Relaxed structures: I-42d AgInS2(110) on I-42d CdSnP2(110)

1 cell of AgInS2(110) on 1 of CdSnP2(110), with [1-11] along [1-11]; the film is strained by +3.0% and +0.6% in the plane and −2.1% along its normal. The learned potential PET-MAD placed the film on the substrate, for up to three pairs of terminations. DFT then relaxed up to 6 Å on each side of the interface, with the rest of the substrate held and the rest of the film rigid, and the same atoms of each slab alone.

The interface (11 Ag, 11 Cd, 11 In, 22 P, 22 S and 11 Sn atoms), relaxed in r2SCAN+rVV10:
88
Lattice="7.1345 0 0 -2.2365 6.7749 0 0 0 57.6" pbc="T T F"
P 2.388 6.079 6.766
P -0.136 2.598 7.039
Cd 2.161 3.69 7.541
Sn 6.722 0.167 7.563
Cd 1.385 6.757 9.076
Sn 5.981 3.425 9.193
P -1.054 5.945 9.188
P 3.621 2.551 9.275
Cd 7.121 0.014 11.336
P 0.04 2.584 11.27
Sn 2.427 3.386 11.324
P 2.462 5.911 11.302
Sn 3.567 0 13.394
P 3.601 2.514 13.361
Cd -1.118 3.388 13.394
P -1.046 5.955 13.427
Sn 0 0 15.484
P 0.034 2.514 15.517
Cd 2.449 3.388 15.484
P 2.521 5.955 15.451
P -1.084 5.902 17.541
Cd 3.567 0 17.574
P 3.64 2.567 17.607
Sn -1.118 3.388 17.574
P 0.072 2.567 19.631
Cd 0 0 19.664
Sn 2.449 3.388 19.664
P 2.483 5.902 19.697
P 3.601 2.514 21.721
Sn 3.567 0 21.754
Cd -1.118 3.388 21.754
P -1.046 5.955 21.787
Sn 0.003 0.001 23.845
Cd 2.446 3.378 23.844
P 2.526 5.945 23.804
P 0.029 2.517 23.873
Sn -1.116 3.377 25.948
P -1.07 5.897 25.899
Cd 1.338 6.77 25.912
P 3.633 2.558 25.971
Cd 7.085 0.048 27.942
Sn 2.368 3.438 27.958
P 2.469 5.928 28.041
P 0.006 2.601 28.054
Ag 5.895 3.492 29.95
In 3.488 0.068 30.026
S 3.461 2.593 30.025
S -1.137 6.07 30.173
In 6.967 0.177 32.137
S -0.129 2.658 32.144
Ag 2.26 3.571 32.06
S 2.395 6.122 32.114
In 5.861 3.567 34.147
S -1.218 6.051 34.115
Ag 3.383 0.233 34.162
S 3.508 2.769 34.165
S -0.048 2.749 36.14
Ag 6.964 0.198 36.183
In 2.296 3.573 36.176
S 2.342 6.058 36.213
In 3.416 0.185 38.211
S 3.458 2.67 38.173
Ag 5.84 3.584 38.21
S -1.164 6.134 38.249
In 6.982 0.185 40.242
Ag 2.278 3.585 40.249
S 2.401 6.137 40.206
S -0.107 2.67 40.279
S -1.227 6.057 42.24
Ag 3.39 0.196 42.276
S 3.521 2.747 42.316
In 5.865 3.572 42.277
Ag 6.964 0.198 44.315
S -0.048 2.749 44.272
In 2.296 3.573 44.309
S 2.342 6.058 44.345
In 3.424 0.163 46.348
S 3.467 2.659 46.316
Ag 5.838 3.612 46.363
S -1.165 6.159 46.377
S 2.473 6.063 48.285
In 6.987 0.29 48.367
S 0.052 2.758 48.39
Ag 2.616 3.449 48.629
Ag 3.169 0.571 49.819
In 5.462 3.773 49.815
S -1.244 6.122 50.332
S 3.588 2.759 50.836

The strained slab of I-42d AgInS2(110) alone (11 Ag, 11 In and 22 S atoms), relaxed in r2SCAN+rVV10:
44
Lattice="7.1345 0 0 -2.2365 6.7749 0 0 0 34.56" pbc="T T F"
S 3.463 2.609 6.689
S -1.225 6.115 7.187
In 3.113 0.49 7.682
Ag 5.429 3.663 7.685
Ag 2.518 3.322 8.887
S 2.375 5.963 9.126
In 6.902 0.143 9.156
S -0.018 2.623 9.233
Ag 3.387 0.19 11.17
S 3.536 2.749 11.2
In 5.893 3.568 11.181
S -1.239 6.048 11.151
Ag 6.974 0.193 13.219
S -0.037 2.744 13.176
In 2.307 3.568 13.213
S 2.353 6.053 13.249
In 3.427 0.18 15.247
S 3.469 2.665 15.21
Ag 5.85 3.579 15.246
S -1.154 6.13 15.286
S 2.412 6.132 17.242
In 6.992 0.18 17.279
S -0.096 2.665 17.316
Ag 2.289 3.58 17.285
Ag 3.401 0.192 19.312
In 5.876 3.567 19.313
S -1.217 6.052 19.276
S 3.532 2.742 19.352
S -0.037 2.744 21.308
In 2.307 3.568 21.345
Ag 6.974 0.193 21.351
S 2.353 6.053 21.382
In 3.434 0.158 23.384
S 3.478 2.654 23.352
Ag 5.849 3.607 23.4
S -1.155 6.154 23.413
S 2.483 6.059 25.322
In 6.998 0.285 25.403
S 0.063 2.753 25.427
Ag 2.627 3.444 25.666
Ag 3.18 0.566 26.856
In 5.473 3.768 26.852
S -1.233 6.118 27.368
S 3.599 2.754 27.873
